Relaxed structures from a DFT study of these cases:
- MoCl5 adsorbed on a full inhibitor layer of CF3C2H4SH (bound by CF3C2H4SH + NH2* → C3H4SF3* + NH3; 3.4 per nm²) on amorphous Si3N4 with 4.3 NH2 and 4.3 NH per nm²
- the reaction N-H* + MoCl5 → N-MoCl4* + HCl at a full inhibitor layer of CF3C2H4SH (bound by CF3C2H4SH + NH2* → C3H4SF3* + NH3; 3.4 per nm²) on amorphous Si3N4 with 4.3 NH2 and 4.3 NH per nm²
- the reaction [C3H4F3S]* + MoCl5 → Cl* + [C3H4F3S]MoCl4 at a full inhibitor layer of CF3C2H4SH (bound by CF3C2H4SH + NH2* → C3H4SF3* + NH3; 3.4 per nm²) on amorphous Si3N4 with 4.3 NH2 and 4.3 NH per nm²
- MoCl5 adsorbed on a full inhibitor layer of CF3C2H4SH (bound by CF3C2H4SH + NH2* → C3H4SF3* + NH3; 3.4 per nm²), less one molecule per cell, on amorphous Si3N4 with 4.3 NH2 and 4.3 NH per nm²
- the reaction N-H* + MoCl5 → N-MoCl4* + HCl at a full inhibitor layer of CF3C2H4SH (bound by CF3C2H4SH + NH2* → C3H4SF3* + NH3; 3.4 per nm²), less one molecule per cell, on amorphous Si3N4 with 4.3 NH2 and 4.3 NH per nm²
- the reaction [C3H4F3S]* + MoCl5 → Cl* + [C3H4F3S]MoCl4 at a full inhibitor layer of CF3C2H4SH (bound by CF3C2H4SH + NH2* → C3H4SF3* + NH3; 3.4 per nm²), less one molecule per cell, on amorphous Si3N4 with 4.3 NH2 and 4.3 NH per nm²

They can include metastable forms and reference structures, such as a clean host or a free molecule. Learned potentials proposed many of the starting structures, and made any amorphous part.

A slab (C12Cl5F12H36MoN42S4Si31, net moment 1 μB), relaxed in r2SCAN+rVV10 with the first 39 atoms held:
143
Lattice="10.7284 0 0 0.5929 10.8538 0 0 0 27.5" pbc="T T F"
H 2.188 4.547 6
H 5.754 2.33 6.18
H 10.494 4.261 6.169
H 3.997 7.335 6.398
H 6.981 8.052 6.417
H 3.483 2.948 6.589
H 6.258 10.457 6.727
H 5.228 4.859 6.786
Si 1.007 4.577 6.898
H 1.956 8.568 7.009
H 10.335 1.802 7.178
N 3.734 6.919 7.282
Si 5.192 1.868 7.478
N 3.711 2.662 7.536
N 8.811 6.255 7.483
H 2.967 10.382 7.474
N 5.474 0.144 7.553
H 8.732 0.884 7.605
H 11.187 8.916 7.608
N 0.959 6.191 7.706
Si 7.428 7.49 7.714
N 8.138 0.096 7.828
Si 4.791 5.75 7.882
Si 2.231 7.385 7.867
N 10.335 8.554 8.019
N 1.193 3.546 8.275
Si 10.277 6.88 8.401
N 3.258 10.443 8.433
Si 10.619 2.415 8.501
N 6.178 6.616 8.522
Si 6.697 0.455 8.707
N 6.376 2.136 8.839
Si 2.889 3.427 8.774
Si 9.291 9.658 8.783
Si 8.696 4.95 8.914
N 7.897 8.588 8.904
N 9.094 3.269 8.985
N 3.942 4.813 9.137
N 2.371 7.853 9.543
Si 2.251 0.795 9.611
N 0.533 1.145 9.57
Si 3.478 9.257 9.635
N 9.794 5.963 9.78
Si 7.488 3.034 9.856
N 7.276 4.749 9.898
N 3.073 2.263 9.995
N 4.979 8.633 9.983
Si 6.627 8.934 10.015
Si 6.416 6.207 10.22
N 7.105 10.535 10.343
N 9.65 10.527 10.312
Si 3.938 5.083 10.822
N 3.401 10.561 10.803
Si 10.524 0.278 10.915
Si 2.001 7.079 11.107
N 6.96 7.639 11.144
N 5.007 6.279 11.227
N 2.325 5.346 11.291
Si 10.048 5.765 11.438
N 7.756 2.472 11.497
Si 8.433 10.293 11.499
Si 3.657 2.448 11.609
N 4.659 3.781 11.611
Si 4.779 7.948 11.634
N 0.963 9.696 11.625
N 0.4 7.067 11.697
N 10.533 4.124 11.809
N 3.081 8.02 12.13
N 4.727 1.244 12.192
N 10.47 1.372 12.297
Si 9.423 2.797 12.312
N 8.976 8.819 12.323
Si 4.332 10.702 12.261
Si 1.448 4.264 12.359
Si 10.654 8.556 12.408
H 5.026 4.052 12.522
N 8.736 6.025 12.504
Si 6.424 1.717 12.552
N 2.231 2.72 12.584
Si 7.907 7.49 12.57
N 5.225 9.297 12.652
Si 2.142 9.349 12.849
N 7.269 0.264 12.881
H 6.167 9.537 12.937
H 8.54 5.254 13.144
Si 1.272 1.419 13.257
N 2.908 10.839 13.312
H 8.185 10.844 13.8
N 9.013 3.331 13.883
N 0.879 8.74 13.859
S 1.26 5.186 14.295
S 6.124 2.882 14.356
S 6.756 7.519 14.386
H 8.362 2.811 14.461
H 9.822 3.56 14.455
H 3.403 6.276 14.528
H 1.005 8.007 14.545
H 3.852 2.079 14.563
H 3.57 4.509 14.597
H 9.721 6.717 14.828
H 5.793 10.771 14.796
C 2.966 5.357 14.927
H 7.579 5.357 15.09
C 4.735 2.02 15.196
S 0.923 1.956 15.296
H 0.718 10.506 15.287
C 7.678 6.369 15.482
C 4.943 0.578 15.626
H 9.577 0.815 15.662
C 9.143 6.655 15.75
C 10.616 0.55 15.859
F 9.167 9.03 15.899
H 3.999 0.214 16.039
H 4.558 2.643 16.073
F 7.249 0.561 16.2
H 9.553 5.813 16.317
C 2.862 5.395 16.447
H 7.108 6.406 16.411
C 9.436 7.885 16.554
C 5.991 0.381 16.687
H 2.518 4.431 16.829
F 5.147 4.852 16.782
H 2.144 6.155 16.769
F 4.611 6.952 16.816
F 10.758 7.93 16.873
F 2.423 9.632 16.888
C 4.162 5.72 17.126
Cl 8.603 3.388 17.236
F 6.543 9.989 17.186
C 0.052 0.296 17.348
F 5.849 1.234 17.716
F 8.756 7.925 17.714
H 10.618 10.425 17.659
C 1.987 10.585 17.744
F 2.363 0.675 17.791
H 10.623 1.205 17.934
F 4.04 5.664 18.463
Cl 10.977 4.724 18.881
F 1.937 10.026 18.965
Cl 7.185 5.451 19.355
Mo 8.905 4.063 19.457
Cl 8.577 1.926 20.051
Cl 9.367 4.584 21.642

A slab (C12Cl5F12H36MoN42S4Si31, net moment 1 μB), relaxed in r2SCAN+rVV10 with the first 39 atoms held:
143
Lattice="10.7284 0 0 0.5929 10.8538 0 0 0 27.5" pbc="T T F"
H 2.188 4.547 6
H 5.754 2.33 6.18
H 10.494 4.261 6.169
H 3.997 7.335 6.398
H 6.981 8.052 6.417
H 3.483 2.948 6.589
H 6.258 10.457 6.727
H 5.228 4.859 6.786
Si 1.007 4.577 6.898
H 1.956 8.568 7.009
H 10.335 1.802 7.178
N 3.734 6.919 7.282
Si 5.192 1.868 7.478
N 3.711 2.662 7.536
N 8.811 6.255 7.483
H 2.967 10.382 7.474
N 5.474 0.144 7.553
H 8.732 0.884 7.605
H 11.187 8.916 7.608
N 0.959 6.191 7.706
Si 7.428 7.49 7.714
N 8.138 0.096 7.828
Si 4.791 5.75 7.882
Si 2.231 7.385 7.867
N 10.335 8.554 8.019
N 1.193 3.546 8.275
Si 10.277 6.88 8.401
N 3.258 10.443 8.433
Si 10.619 2.415 8.501
N 6.178 6.616 8.522
Si 6.697 0.455 8.707
N 6.376 2.136 8.839
Si 2.889 3.427 8.774
Si 9.291 9.658 8.783
Si 8.696 4.95 8.914
N 7.897 8.588 8.904
N 9.094 3.269 8.985
N 3.942 4.813 9.137
N 2.371 7.853 9.543
Si 2.255 0.798 9.613
N 0.536 1.146 9.569
Si 3.482 9.259 9.629
N 9.798 5.954 9.78
Si 7.492 3.031 9.851
N 7.274 4.742 9.894
N 3.072 2.268 10.004
N 4.983 8.646 10.019
Si 6.644 8.917 10.04
Si 6.426 6.201 10.214
N 7.106 10.529 10.346
N 9.645 10.526 10.319
Si 3.935 5.091 10.822
N 3.413 10.561 10.8
Si 10.521 0.281 10.912
Si 1.97 7.067 11.098
N 7.041 7.588 11.094
N 5.009 6.29 11.224
N 2.316 5.343 11.29
Si 10.038 5.759 11.443
N 7.766 2.478 11.489
Si 8.426 10.313 11.514
Si 3.667 2.457 11.619
N 4.66 3.797 11.62
Si 4.702 7.939 11.62
N 0.961 9.698 11.617
N 11.105 7.075 11.687
N 10.532 4.12 11.809
N 3.037 7.989 12.138
N 4.744 1.256 12.196
Si 4.368 10.703 12.238
N 10.495 1.373 12.294
Si 9.431 2.788 12.317
Si 1.442 4.264 12.368
Si 10.642 8.565 12.408
N 8.959 8.839 12.365
H 5.033 4.074 12.527
N 8.759 6.032 12.541
Si 6.451 1.738 12.561
N 2.242 2.726 12.599
Si 7.906 7.487 12.552
N 5.266 9.277 12.6
Si 2.14 9.357 12.833
N 7.381 0.354 12.893
H 8.541 5.264 13.176
Si 1.291 1.413 13.259
N 2.94 10.827 13.305
H 5.4 9.116 13.595
H 8.017 10.729 13.78
N 9.025 3.315 13.89
N 0.881 8.751 13.853
S 1.236 5.184 14.308
S 6.69 7.411 14.337
S 6.145 2.899 14.37
H 9.829 3.585 14.45
H 8.409 2.766 14.477
H 3.557 4.519 14.542
H 3.371 6.282 14.549
H 1.029 8.006 14.521
H 3.868 2.108 14.604
H 5.848 10.815 14.636
C 2.952 5.345 14.923
H 9.768 7.159 14.865
C 4.773 2.006 15.2
H 0.734 10.475 15.22
S 0.941 1.918 15.311
C 4.977 0.534 15.522
H 7.946 5.671 15.47
C 7.8 6.741 15.626
H 8.974 8.566 15.595
H 9.625 0.762 15.747
C 9.122 7.487 15.681
H 4.028 0.135 15.886
C 10.671 0.481 15.86
F 7.283 0.31 16.074
H 4.628 2.571 16.122
C 2.906 5.323 16.447
H 7.227 6.875 16.545
C 6.014 0.224 16.567
F 2.597 9.586 16.622
F 5.242 4.937 16.653
H 2.638 4.327 16.808
H 2.158 6.024 16.825
F 4.557 6.988 16.789
F 11.113 7.814 16.895
C 9.88 7.248 16.954
F 6.475 9.816 17.021
C 4.215 5.713 17.076
Cl 8.723 3.057 17.216
F 10.073 5.939 17.205
C 0.199 0.129 17.315
F 5.949 1.043 17.624
H 10.796 10.224 17.619
C 2.163 10.419 17.597
F 2.512 0.53 17.719
H 0.062 0.99 17.971
F 9.264 7.774 18.027
F 4.168 5.606 18.413
F 2.177 9.722 18.745
Cl 0.516 3.699 19.136
Cl 7.54 5.131 19.336
Mo 9.047 3.484 19.484
Cl 8.252 1.449 19.949
Cl 9.305 3.911 21.727

A slab (C12Cl5F12H36MoN42S4Si31, net moment 1 μB), relaxed in r2SCAN+rVV10 with the first 39 atoms held:
143
Lattice="10.7284 0 0 0.5929 10.8538 0 0 0 27.5" pbc="T T F"
H 2.188 4.547 6
H 5.754 2.33 6.18
H 10.494 4.261 6.169
H 3.997 7.335 6.398
H 6.981 8.052 6.417
H 3.483 2.948 6.589
H 6.258 10.457 6.727
H 5.228 4.859 6.786
Si 1.007 4.577 6.898
H 1.956 8.568 7.009
H 10.335 1.802 7.178
N 3.734 6.919 7.282
Si 5.192 1.868 7.478
N 3.711 2.662 7.536
N 8.811 6.255 7.483
H 2.967 10.382 7.474
N 5.474 0.144 7.553
H 8.732 0.884 7.605
H 11.187 8.916 7.608
N 0.959 6.191 7.706
Si 7.428 7.49 7.714
N 8.138 0.096 7.828
Si 4.791 5.75 7.882
Si 2.231 7.385 7.867
N 10.335 8.554 8.019
N 1.193 3.546 8.275
Si 10.277 6.88 8.401
N 3.258 10.443 8.433
Si 10.619 2.415 8.501
N 6.178 6.616 8.522
Si 6.697 0.455 8.707
N 6.376 2.136 8.839
Si 2.889 3.427 8.774
Si 9.291 9.658 8.783
Si 8.696 4.95 8.914
N 7.897 8.588 8.904
N 9.094 3.269 8.985
N 3.942 4.813 9.137
N 2.371 7.853 9.543
Si 2.255 0.798 9.613
N 0.538 1.148 9.571
Si 3.48 9.261 9.634
N 9.8 5.952 9.779
Si 7.492 3.031 9.85
N 7.274 4.742 9.896
N 3.079 2.263 9.995
N 4.982 8.649 10.028
Si 6.644 8.916 10.041
Si 6.424 6.201 10.216
N 7.105 10.53 10.347
N 9.647 10.532 10.317
Si 3.931 5.089 10.821
N 3.41 10.564 10.804
Si 10.524 0.281 10.916
Si 1.966 7.067 11.094
N 7.036 7.589 11.099
N 5.006 6.287 11.229
N 2.31 5.339 11.281
Si 10.038 5.761 11.443
N 7.764 2.476 11.49
Si 8.427 10.322 11.512
Si 3.663 2.449 11.612
N 4.656 3.789 11.612
Si 4.698 7.938 11.624
N 0.961 9.698 11.623
N 11.101 7.078 11.684
N 10.524 4.12 11.814
N 3.031 7.986 12.137
N 4.741 1.252 12.203
Si 4.363 10.695 12.245
N 10.493 1.371 12.298
Si 9.431 2.783 12.318
Si 1.436 4.257 12.361
Si 10.638 8.566 12.408
N 8.958 8.847 12.354
H 5.035 4.061 12.516
N 8.758 6.039 12.538
Si 6.448 1.739 12.561
N 2.229 2.712 12.575
Si 7.912 7.497 12.551
N 5.26 9.266 12.625
N 7.384 0.361 12.899
Si 2.129 9.345 12.851
H 8.524 5.262 13.154
Si 1.293 1.401 13.266
N 2.94 10.813 13.32
H 5.298 9.09 13.627
H 3.562 6.048 13.803
H 7.992 10.709 13.772
N 9.026 3.311 13.895
N 0.858 8.745 13.863
H 3.615 4.359 14.335
S 1.364 5.19 14.308
S 6.148 2.92 14.371
H 9.838 3.59 14.439
S 6.753 7.431 14.373
H 8.454 2.726 14.492
C 3.178 5.336 14.537
H 1.003 7.971 14.5
H 3.854 2.146 14.554
H 5.231 0.002 14.681
C 4.742 2.064 15.177
H 8.382 5.803 15.166
S 0.996 1.937 15.32
F 3.664 8.065 15.332
C 4.937 0.602 15.544
H 9.611 7.966 15.464
C 7.871 6.663 15.598
H 1.837 10.411 15.725
H 10.284 0.053 15.796
H 3.986 0.209 15.906
C 3.606 5.754 15.931
H 4.693 5.646 15.986
C 0.568 0.327 16.094
H 4.56 2.651 16.08
F 7.232 0.404 16.159
C 8.844 7.674 16.186
C 3.311 7.182 16.306
H 7.2 6.287 16.372
F 2.003 7.405 16.549
H 8.314 8.576 16.496
C 5.958 0.329 16.613
H 3.165 5.118 16.703
F 10.272 6.039 17.147
F 6.403 9.953 17.131
Cl 8.699 3.082 17.34
C 9.54 7.137 17.407
F 3.985 7.533 17.411
C 0.628 0.429 17.612
F 5.858 1.204 17.644
F 3.361 10.279 17.785
F 2.704 1.587 17.873
F 10.369 8.056 17.942
H 0.085 1.302 17.978
H 0.742 10.399 18.039
C 2.014 0.471 18.196
Cl 5.997 4.37 18.179
F 8.659 6.797 18.376
Mo 7.52 3.08 19.309
F 1.97 0.419 19.539
Cl 8.359 0.988 19.634
Cl 5.748 2.41 20.572
Cl 8.65 4.411 20.611

A slab (C12F12H36N42S4Si31), relaxed in r2SCAN+rVV10 with the first 39 atoms held:
137
Lattice="10.7284 0 0 0.5929 10.8538 0 0 0 27.5" pbc="T T F"
H 2.188 4.547 6
H 5.754 2.33 6.18
H 10.494 4.261 6.169
H 3.997 7.335 6.398
H 6.981 8.052 6.417
H 3.483 2.948 6.589
H 6.258 10.457 6.727
H 5.228 4.859 6.786
Si 1.007 4.577 6.898
H 1.956 8.568 7.009
H 10.335 1.802 7.178
N 3.734 6.919 7.282
Si 5.192 1.868 7.478
N 3.711 2.662 7.536
N 8.811 6.255 7.483
H 2.967 10.382 7.474
N 5.474 0.144 7.553
H 8.732 0.884 7.605
H 11.187 8.916 7.608
N 0.959 6.191 7.706
Si 7.428 7.49 7.714
N 8.138 0.096 7.828
Si 4.791 5.75 7.882
Si 2.231 7.385 7.867
N 10.335 8.554 8.019
N 1.193 3.546 8.275
Si 10.277 6.88 8.401
N 3.258 10.443 8.433
Si 10.619 2.415 8.501
N 6.178 6.616 8.522
Si 6.697 0.455 8.707
N 6.376 2.136 8.839
Si 2.889 3.427 8.774
Si 9.291 9.658 8.783
Si 8.696 4.95 8.914
N 7.897 8.588 8.904
N 9.094 3.269 8.985
N 3.942 4.813 9.137
N 2.371 7.853 9.543
Si 2.255 0.798 9.612
N 0.538 1.148 9.57
Si 3.48 9.262 9.634
N 9.799 5.952 9.779
Si 7.491 3.031 9.851
N 7.274 4.742 9.896
N 3.081 2.263 9.995
N 4.982 8.649 10.028
Si 6.644 8.917 10.042
Si 6.424 6.201 10.216
N 7.105 10.53 10.347
N 9.647 10.532 10.317
Si 3.931 5.089 10.82
N 3.411 10.565 10.804
Si 10.524 0.282 10.915
Si 1.966 7.067 11.094
N 7.038 7.588 11.098
N 5.006 6.287 11.23
N 2.309 5.34 11.28
Si 10.037 5.761 11.444
N 7.763 2.476 11.491
Si 8.428 10.324 11.512
Si 3.662 2.449 11.612
N 4.655 3.79 11.612
Si 4.697 7.939 11.625
N 0.961 9.699 11.623
N 11.101 7.078 11.683
N 10.523 4.121 11.817
N 3.031 7.986 12.137
N 4.741 1.252 12.205
Si 4.362 10.696 12.247
N 10.492 1.371 12.297
Si 9.431 2.782 12.32
Si 1.437 4.257 12.361
Si 10.638 8.567 12.407
N 8.958 8.849 12.353
H 5.029 4.062 12.518
N 8.759 6.041 12.541
Si 7.912 7.499 12.55
Si 6.445 1.738 12.562
N 2.23 2.712 12.575
N 5.26 9.267 12.623
N 7.383 0.361 12.9
Si 2.129 9.345 12.851
H 8.525 5.265 13.158
Si 1.293 1.402 13.265
N 2.94 10.813 13.321
H 5.304 9.097 13.625
H 3.592 6.004 13.828
H 7.981 10.703 13.77
N 9.025 3.308 13.899
N 0.858 8.742 13.861
S 1.37 5.19 14.308
S 6.141 2.924 14.369
H 9.843 3.573 14.442
H 3.605 4.317 14.37
S 6.744 7.442 14.366
H 8.457 2.712 14.488
H 1.004 7.967 14.496
H 3.871 2.073 14.576
C 3.183 5.304 14.559
H 5.873 10.83 14.789
C 4.76 2.049 15.203
H 8.34 5.79 15.171
S 0.984 1.939 15.312
F 3.665 8.028 15.327
H 9.605 7.934 15.447
C 5.011 0.614 15.633
C 7.846 6.664 15.597
H 10.207 0.082 15.69
H 1.751 10.407 15.722
H 4.675 5.603 16.042
C 3.591 5.725 15.96
H 4.085 0.218 16.058
C 0.475 0.336 16.051
H 4.553 2.666 16.08
F 7.34 0.488 16.152
C 8.841 7.657 16.177
C 3.301 7.163 16.312
H 7.167 6.314 16.377
F 1.993 7.391 16.54
H 8.331 8.569 16.492
C 6.083 0.426 16.676
H 3.12 5.104 16.725
F 10.23 5.979 17.115
F 6.576 10.065 17.256
C 9.537 7.102 17.39
F 3.968 7.528 17.415
C 0.454 0.427 17.571
F 6.027 1.342 17.653
F 3.165 10.24 17.796
H 10.647 1.314 17.919
F 10.406 7.994 17.907
F 2.535 1.545 17.953
H 11.258 10.403 17.966
C 1.817 0.429 18.214
F 8.665 6.791 18.37
F 1.721 0.335 19.55

A slab (C12F12H36N42S4Si31), relaxed in r2SCAN+rVV10 with the first 39 atoms held:
137
Lattice="10.7284 0 0 0.5929 10.8538 0 0 0 27.5" pbc="T T F"
H 2.188 4.547 6
H 5.754 2.33 6.18
H 10.494 4.261 6.169
H 3.997 7.335 6.398
H 6.981 8.052 6.417
H 3.483 2.948 6.589
H 6.258 10.457 6.727
H 5.228 4.859 6.786
Si 1.007 4.577 6.898
H 1.956 8.568 7.009
H 10.335 1.802 7.178
N 3.734 6.919 7.282
Si 5.192 1.868 7.478
N 3.711 2.662 7.536
N 8.811 6.255 7.483
H 2.967 10.382 7.474
N 5.474 0.144 7.553
H 8.732 0.884 7.605
H 11.187 8.916 7.608
N 0.959 6.191 7.706
Si 7.428 7.49 7.714
N 8.138 0.096 7.828
Si 4.791 5.75 7.882
Si 2.231 7.385 7.867
N 10.335 8.554 8.019
N 1.193 3.546 8.275
Si 10.277 6.88 8.401
N 3.258 10.443 8.433
Si 10.619 2.415 8.501
N 6.178 6.616 8.522
Si 6.697 0.455 8.707
N 6.376 2.136 8.839
Si 2.889 3.427 8.774
Si 9.291 9.658 8.783
Si 8.696 4.95 8.914
N 7.897 8.588 8.904
N 9.094 3.269 8.985
N 3.942 4.813 9.137
N 2.371 7.853 9.543
Si 2.255 0.798 9.612
N 0.537 1.147 9.569
Si 3.481 9.261 9.633
N 9.797 5.954 9.78
Si 7.492 3.031 9.852
N 7.275 4.742 9.895
N 3.073 2.267 10.002
N 4.982 8.648 10.028
Si 6.644 8.916 10.04
Si 6.425 6.202 10.215
N 7.106 10.53 10.345
N 9.646 10.533 10.316
Si 3.933 5.089 10.822
N 3.41 10.562 10.8
Si 10.523 0.284 10.913
Si 1.969 7.066 11.096
N 7.038 7.589 11.095
N 5.008 6.287 11.226
N 2.313 5.34 11.285
Si 10.036 5.761 11.443
N 7.763 2.476 11.492
Si 8.428 10.32 11.51
Si 3.663 2.454 11.618
N 4.657 3.794 11.619
Si 4.702 7.937 11.626
N 0.96 9.699 11.62
N 11.103 7.076 11.682
N 10.526 4.121 11.812
N 3.034 7.986 12.14
N 4.741 1.253 12.198
Si 4.363 10.699 12.239
N 10.494 1.373 12.297
Si 9.429 2.786 12.322
Si 1.44 4.263 12.367
Si 10.64 8.565 12.403
N 8.96 8.845 12.352
H 5.022 4.068 12.528
N 8.758 6.041 12.544
Si 7.908 7.498 12.55
Si 6.446 1.736 12.562
N 2.24 2.723 12.6
N 5.261 9.273 12.617
Si 2.135 9.352 12.837
N 7.384 0.357 12.897
H 8.54 5.27 13.173
Si 1.292 1.409 13.265
N 2.939 10.819 13.31
H 5.308 9.107 13.619
H 7.982 10.7 13.767
N 9.023 3.314 13.898
N 0.873 8.74 13.855
S 1.234 5.198 14.294
S 6.719 7.464 14.348
S 6.133 2.905 14.369
H 9.838 3.58 14.446
H 8.418 2.752 14.483
H 3.417 6.206 14.507
H 1.024 7.97 14.495
H 3.867 2.071 14.574
H 3.509 4.439 14.623
H 5.859 10.806 14.72
C 2.942 5.319 14.931
H 9.762 7.134 15.039
C 4.758 2.015 15.195
H 7.904 5.54 15.227
H 0.66 10.494 15.185
S 0.935 1.914 15.307
C 4.989 0.563 15.58
C 7.743 6.566 15.559
H 9.572 0.813 15.665
C 10.605 0.506 15.819
C 9.051 7.28 15.853
H 4.05 0.166 15.974
H 8.89 8.352 15.983
F 7.305 0.436 16.125
H 4.574 2.612 16.09
H 7.11 6.535 16.445
C 2.855 5.407 16.45
C 6.042 0.326 16.629
F 4.582 7.005 16.72
F 2.363 9.436 16.676
F 5.159 4.914 16.758
H 2.137 6.169 16.756
H 2.524 4.456 16.873
F 9.959 5.451 17.063
C 4.163 5.775 17.091
C 9.704 6.774 17.109
F 6.547 9.935 17.133
C 0.063 0.129 17.279
F 10.889 7.399 17.319
H 10.621 10.247 17.546
C 1.986 10.348 17.603
F 2.398 0.396 17.686
F 5.961 1.186 17.654
H 10.668 0.984 17.946
F 8.948 6.993 18.199
F 4.076 5.773 18.429
F 1.943 9.711 18.787

A slab (C12F12H36N42S4Si31), relaxed in r2SCAN+rVV10 with the first 39 atoms held:
137
Lattice="10.7284 0 0 0.5929 10.8538 0 0 0 27.5" pbc="T T F"
H 2.188 4.547 6
H 5.754 2.33 6.18
H 10.494 4.261 6.169
H 3.997 7.335 6.398
H 6.981 8.052 6.417
H 3.483 2.948 6.589
H 6.258 10.457 6.727
H 5.228 4.859 6.786
Si 1.007 4.577 6.898
H 1.956 8.568 7.009
H 10.335 1.802 7.178
N 3.734 6.919 7.282
Si 5.192 1.868 7.478
N 3.711 2.662 7.536
N 8.811 6.255 7.483
H 2.967 10.382 7.474
N 5.474 0.144 7.553
H 8.732 0.884 7.605
H 11.187 8.916 7.608
N 0.959 6.191 7.706
Si 7.428 7.49 7.714
N 8.138 0.096 7.828
Si 4.791 5.75 7.882
Si 2.231 7.385 7.867
N 10.335 8.554 8.019
N 1.193 3.546 8.275
Si 10.277 6.88 8.401
N 3.258 10.443 8.433
Si 10.619 2.415 8.501
N 6.178 6.616 8.522
Si 6.697 0.455 8.707
N 6.376 2.136 8.839
Si 2.889 3.427 8.774
Si 9.291 9.658 8.783
Si 8.696 4.95 8.914
N 7.897 8.588 8.904
N 9.094 3.269 8.985
N 3.942 4.813 9.137
N 2.371 7.853 9.543
Si 2.257 0.793 9.623
N 0.545 1.155 9.567
Si 3.477 9.264 9.622
Si 7.485 3.028 9.848
N 9.782 5.974 9.776
N 7.272 4.742 9.884
N 3.07 2.268 10.011
N 4.977 8.635 9.981
Si 6.632 8.953 10.011
Si 6.419 6.188 10.217
N 7.105 10.547 10.333
N 9.647 10.567 10.285
Si 3.912 5.073 10.821
N 3.432 10.542 10.796
Si 10.535 0.265 10.902
Si 1.925 7.062 11.069
N 5.009 6.248 11.236
N 6.892 7.657 11.177
N 2.295 5.343 11.268
Si 10.014 5.773 11.435
N 7.733 2.477 11.487
N 1.005 9.671 11.542
Si 8.448 10.318 11.48
Si 3.624 2.444 11.646
N 4.617 3.786 11.649
Si 4.896 7.931 11.588
N 11.096 7.057 11.726
N 10.51 4.135 11.779
N 4.719 1.246 12.2
N 3.052 7.927 12.195
N 8.995 8.84 12.243
N 10.453 1.382 12.283
Si 9.41 2.802 12.281
Si 4.333 10.691 12.26
Si 1.415 4.266 12.365
N 8.654 6.019 12.445
Si 6.426 1.703 12.549
Si 10.683 8.579 12.493
N 2.187 2.725 12.611
H 4.967 4.062 12.561
Si 7.95 7.546 12.559
N 5.225 9.285 12.627
N 7.352 0.314 12.868
H 3.075 7.319 13.025
Si 2 9.441 12.966
H 8.54 5.295 13.154
N 2.326 0.019 13.292
Si 1.228 1.411 13.285
H 5.633 9.17 13.549
N 9.015 3.399 13.832
H 8.111 10.741 13.765
N 0.83 8.765 13.919
H 9.785 3.844 14.319
S 1.278 5.252 14.289
S 6.12 2.808 14.407
H 6.803 5.479 14.355
H 8.399 2.916 14.469
S 7.239 7.851 14.544
H 4.295 1.229 14.615
H 3.586 4.647 14.754
C 6.715 6.205 15.16
C 4.968 1.714 15.318
C 2.638 4.545 15.288
S 1.052 1.274 15.411
H 2.445 3.483 15.449
H 5.662 6.275 15.432
H 6.37 0.07 15.643
H 9.57 2.091 15.915
H 4.37 2.381 15.933
H 10.777 3.393 16.045
F 4.631 9.881 15.968
H 8.603 5.724 16.123
C 5.686 0.707 16.206
C 10.571 2.341 16.254
C 7.535 5.735 16.351
H 3.029 6.329 16.481
H 7.227 4.719 16.604
C 2.676 5.304 16.611
C 5.293 10.636 16.878
H 6.259 1.21 16.987
F 4.822 4.432 17.127
H 1.68 5.357 17.059
F 8.026 7.733 17.541
F 3.773 0.457 17.581
C 3.566 4.621 17.613
C 7.342 6.575 17.595
C 10.683 2.074 17.749
F 5.907 9.794 17.72
F 6.045 6.895 17.788
F 3.106 3.389 17.932
H 10.385 1.052 17.99
H 0.974 2.223 18.109
F 8.496 2.91 18.117
F 10.148 4.306 18.307
C 9.791 3.016 18.51
F 3.677 5.313 18.747
F 7.757 5.92 18.69
F 9.824 2.795 19.828
